Relaxed structures: Fm-3m Li2O(111) on Pnma LaBO3(011)

6 cells of Li2O(111) on 1 of LaBO3(011), with [1-21] along [100]; the film is strained by +3.9% and +0.1% in the plane and −0.8% along its normal. The learned potential PET-MAD placed the film on the substrate, for up to three pairs of terminations. DFT then relaxed up to 6 Å on each side of the interface, with the rest of the substrate held and the rest of the film rigid, and the same atoms of each slab alone.

The interface (20 B, 20 La, 84 Li and 102 O atoms), relaxed in r2SCAN+rVV10:
226
Lattice="5.8061 0 0 0 9.6911 0 0 0 51.84" pbc="T T F"
O 0.727 4.837 6.606
O 2.171 9.682 6.606
La 1.467 2.445 6.78
La 1.441 7.288 6.78
O 5.331 1.282 7.345
O 3.382 6.127 7.344
O 3.381 3.667 7.377
O 5.33 8.512 7.375
B 5.327 0.061 7.964
B 0.54 4.844 7.951
B 3.384 4.907 7.965
B 2.359 9.689 7.951
O 2.374 1.191 8.654
O 0.569 3.669 8.688
O 0.53 6.037 8.654
O 2.335 8.514 8.688
O 5.257 0.079 9.362
O 3.453 4.925 9.362
La 4.335 2.51 9.452
La 4.377 7.358 9.451
La 1.395 0.188 10.886
La 1.51 5.034 10.888
O 2.369 2.578 11.024
O 0.535 7.423 11.024
O 5.233 3.931 11.579
O 3.476 8.776 11.579
O 5.295 1.551 11.659
O 3.414 6.396 11.659
B 5.318 2.768 12.3
B 3.391 7.614 12.3
B 2.415 2.611 12.397
B 0.488 7.457 12.397
O 2.392 3.829 13.038
O 0.511 8.674 13.038
O 2.33 1.448 13.119
O 0.573 6.294 13.119
O 5.295 2.801 13.675
O 3.414 7.647 13.675
La 4.394 0.348 13.801
La 4.315 5.194 13.801
La 1.412 2.878 15.237
La 1.491 7.724 15.237
O 0.511 0.425 15.363
O 2.392 5.271 15.363
O 3.476 1.778 15.92
O 5.233 6.623 15.92
O 5.295 4.243 16
O 3.414 9.089 16
B 3.391 0.615 16.641
B 5.318 5.461 16.641
B 0.488 0.458 16.738
B 2.415 5.304 16.738
O 0.511 1.676 17.379
O 2.392 6.521 17.379
O 2.33 4.141 17.459
O 0.573 8.987 17.459
O 3.414 0.648 18.016
O 5.295 5.494 18.016
La 4.394 3.041 18.142
La 4.315 7.886 18.142
La 1.491 0.725 19.578
La 1.412 5.571 19.578
O 0.511 3.118 19.704
O 2.392 7.963 19.704
O 3.414 2.091 20.341
O 3.476 4.471 20.261
O 5.295 6.936 20.341
O 5.233 9.316 20.261
B 3.391 3.308 20.982
B 5.318 8.153 20.982
B 0.488 3.151 21.079
B 2.415 7.996 21.079
O 0.511 4.368 21.72
O 2.392 9.214 21.72
O 0.573 1.988 21.8
O 2.33 6.834 21.8
O 3.393 3.343 22.363
O 5.299 8.189 22.354
La 4.337 0.884 22.522
La 4.381 5.731 22.512
La 1.417 8.229 23.843
La 1.461 3.433 23.925
O 0.459 5.743 24.125
O 2.52 0.746 24.157
O 3.539 7.263 24.443
O 5.24 2.306 24.49
O 3.258 4.936 24.791
O 5.467 9.669 24.834
B 3.376 6.216 25.3
B 5.398 1.263 25.357
B 2.572 0.939 25.508
B 0.455 5.831 25.506
O 2.47 2.252 25.945
O 0.683 7.098 26.033
O 0.295 4.722 26.274
O 2.57 9.595 26.433
O 5.428 1.418 26.719
O 3.413 6.428 26.658
La 3.914 3.823 27.033
La 4.83 8.503 26.987
Li 2.014 7.783 27.097
Li 1.436 1.607 27.29
Li 0.556 5.191 28.099
Li 2.799 0.062 28.51
Li 3.105 6.372 28.506
Li 5.575 1.555 28.585
O 2.233 4.791 28.933
O 4.929 3.251 29.03
O 4.968 6.481 29.035
O 2.152 8.042 28.977
O 4.732 9.646 29.042
O 1.773 1.498 29.074
Li 1.16 3.266 29.493
Li 0.946 6.726 29.639
Li 0.889 9.502 29.639
Li 3.625 1.873 29.689
Li 4.06 4.811 29.729
Li 4.007 8.036 29.75
Li 2.018 4.888 30.884
Li 4.813 0.068 30.977
Li 1.828 1.581 30.975
Li 4.995 3.228 30.988
Li 4.941 6.448 31.01
Li 2.069 8.091 31.014
O 3.91 1.649 31.617
O 1.045 3.248 31.616
O 3.98 4.859 31.641
O 1.061 6.494 31.608
O 0.994 9.675 31.628
O 3.942 8.093 31.657
Li 2.971 3.251 32.247
Li 2.961 0.038 32.294
Li 0.046 1.621 32.307
Li 0.111 4.857 32.279
Li 2.989 6.455 32.286
Li 0.068 8.105 32.275
Li 1.052 0.017 33.586
Li 3.955 1.632 33.586
Li 1.052 3.247 33.586
Li 3.955 4.862 33.586
Li 1.052 6.477 33.586
Li 3.955 8.093 33.586
O 2.987 0.017 34.24
O 0.084 1.632 34.24
O 2.987 3.247 34.24
O 0.084 4.862 34.24
O 2.987 6.477 34.24
O 0.084 8.093 34.24
Li 4.923 0.017 34.894
Li 2.019 1.632 34.894
Li 4.923 3.247 34.894
Li 2.019 4.862 34.894
Li 4.923 6.477 34.894
Li 2.019 8.093 34.894
Li 2.987 0.017 36.202
Li 0.084 1.632 36.202
Li 2.987 3.247 36.202
Li 0.084 4.862 36.202
Li 2.987 6.477 36.202
Li 0.084 8.093 36.202
O 4.923 0.017 36.856
O 2.019 1.632 36.856
O 4.923 3.247 36.856
O 2.019 4.862 36.856
O 4.923 6.477 36.856
O 2.019 8.093 36.856
Li 1.052 0.017 37.51
Li 3.955 1.632 37.51
Li 1.052 3.247 37.51
Li 3.955 4.862 37.51
Li 1.052 6.477 37.51
Li 3.955 8.093 37.51
Li 4.923 0.017 38.818
Li 2.019 1.632 38.818
Li 4.923 3.247 38.818
Li 2.019 4.862 38.818
Li 4.923 6.477 38.818
Li 2.019 8.093 38.818
O 1.052 0.017 39.471
O 3.955 1.632 39.471
O 1.052 3.247 39.471
O 3.955 4.862 39.471
O 1.052 6.477 39.471
O 3.955 8.093 39.471
Li 2.987 0.017 40.126
Li 0.084 1.632 40.126
Li 2.987 3.247 40.126
Li 0.084 4.862 40.126
Li 2.987 6.477 40.126
Li 0.084 8.093 40.126
Li 1.065 0.016 41.419
Li 3.968 1.631 41.419
Li 1.065 3.246 41.419
Li 3.968 4.862 41.419
Li 1.065 6.477 41.419
Li 3.968 8.092 41.419
O 3.009 0.016 42.062
O 0.106 1.631 42.062
O 3.009 3.247 42.062
O 0.106 4.862 42.062
O 3.009 6.477 42.062
O 0.106 8.092 42.062
Li 4.946 0.015 42.709
Li 2.043 1.63 42.709
Li 4.946 3.245 42.709
Li 2.043 4.861 42.709
Li 4.946 6.476 42.709
Li 2.043 8.091 42.709
Li 3.024 0.018 44.008
Li 0.121 1.633 44.008
Li 3.024 3.249 44.008
Li 0.121 4.864 44.008
Li 3.024 6.479 44.008
Li 0.121 8.094 44.008
O 4.964 0.017 44.659
O 2.061 1.632 44.659
O 4.964 3.247 44.659
O 2.061 4.862 44.659
O 4.964 6.477 44.659
O 2.061 8.092 44.659
Li 1.111 0.016 45.27
Li 4.014 1.631 45.27
Li 1.111 3.246 45.27
Li 4.014 4.861 45.27
Li 1.111 6.477 45.27
Li 4.014 8.092 45.27

The strained slab of Fm-3m Li2O(111) alone (84 Li and 42 O atoms), relaxed in r2SCAN+rVV10:
126
Lattice="5.8061 0 0 0 9.6911 0 0 0 30.24" pbc="T T F"
Li 2.916 0.041 6.682
Li 0.013 1.655 6.681
Li 2.917 3.27 6.679
Li 0.012 4.886 6.681
Li 2.917 6.502 6.681
Li 0.014 8.116 6.681
O 4.873 0.041 7.291
O 1.97 1.656 7.291
O 4.872 3.271 7.29
O 1.97 4.886 7.291
O 4.873 6.502 7.29
O 1.97 8.117 7.291
Li 1.009 0.04 7.949
Li 3.913 1.657 7.949
Li 1.011 3.272 7.947
Li 3.91 4.885 7.949
Li 1.01 6.501 7.947
Li 3.914 8.117 7.948
Li 4.886 0.042 9.254
Li 1.983 1.656 9.253
Li 4.889 3.272 9.254
Li 1.983 4.887 9.256
Li 4.888 6.502 9.254
Li 1.985 8.117 9.254
O 1.025 0.042 9.904
O 3.928 1.657 9.904
O 1.024 3.272 9.904
O 3.928 4.887 9.905
O 1.024 6.502 9.904
O 3.928 8.117 9.904
Li 2.966 0.042 10.555
Li 0.064 1.657 10.555
Li 2.967 3.271 10.554
Li 0.062 4.887 10.555
Li 2.967 6.502 10.555
Li 0.064 8.117 10.555
Li 1.042 0.042 11.854
Li 3.945 1.657 11.854
Li 1.042 3.273 11.854
Li 3.945 4.888 11.854
Li 1.042 6.503 11.854
Li 3.945 8.118 11.854
O 2.977 0.042 12.508
O 0.074 1.657 12.508
O 2.977 3.273 12.508
O 0.074 4.888 12.508
O 2.977 6.503 12.508
O 0.074 8.118 12.508
Li 4.912 0.042 13.162
Li 2.01 1.657 13.162
Li 4.912 3.273 13.162
Li 2.01 4.888 13.162
Li 4.912 6.503 13.162
Li 2.01 8.118 13.162
Li 2.977 0.042 14.47
Li 0.074 1.657 14.47
Li 2.977 3.273 14.47
Li 0.074 4.888 14.47
Li 2.977 6.503 14.47
Li 0.074 8.118 14.47
O 4.912 0.042 15.124
O 2.01 1.657 15.124
O 4.912 3.273 15.124
O 2.01 4.888 15.124
O 4.912 6.503 15.124
O 2.01 8.118 15.124
Li 1.042 0.042 15.778
Li 3.945 1.657 15.778
Li 1.042 3.273 15.778
Li 3.945 4.888 15.778
Li 1.042 6.503 15.778
Li 3.945 8.118 15.778
Li 4.912 0.042 17.085
Li 2.01 1.657 17.085
Li 4.912 3.273 17.085
Li 2.01 4.888 17.085
Li 4.912 6.503 17.085
Li 2.01 8.118 17.085
O 1.042 0.042 17.739
O 3.945 1.657 17.739
O 1.042 3.273 17.739
O 3.945 4.888 17.739
O 1.042 6.503 17.739
O 3.945 8.118 17.739
Li 2.977 0.042 18.393
Li 0.074 1.657 18.393
Li 2.977 3.273 18.393
Li 0.074 4.888 18.393
Li 2.977 6.503 18.393
Li 0.074 8.118 18.393
Li 1.055 0.042 19.687
Li 3.958 1.657 19.687
Li 1.055 3.272 19.687
Li 3.958 4.887 19.687
Li 1.055 6.502 19.687
Li 3.958 8.117 19.687
O 2.999 0.042 20.329
O 0.096 1.657 20.329
O 2.999 3.272 20.329
O 0.096 4.887 20.329
O 2.999 6.503 20.329
O 0.096 8.118 20.329
Li 4.936 0.041 20.976
Li 2.033 1.656 20.976
Li 4.936 3.271 20.976
Li 2.033 4.886 20.976
Li 4.936 6.501 20.976
Li 2.033 8.117 20.976
Li 3.014 0.044 22.276
Li 0.111 1.659 22.276
Li 3.014 3.274 22.276
Li 0.111 4.889 22.276
Li 3.014 6.505 22.276
Li 0.111 8.12 22.276
O 4.954 0.042 22.927
O 2.051 1.657 22.927
O 4.954 3.273 22.927
O 2.051 4.888 22.927
O 4.954 6.503 22.927
O 2.051 8.118 22.927
Li 1.101 0.041 23.538
Li 4.004 1.657 23.538
Li 1.101 3.272 23.538
Li 4.004 4.887 23.538
Li 1.101 6.502 23.538
Li 4.004 8.117 23.538
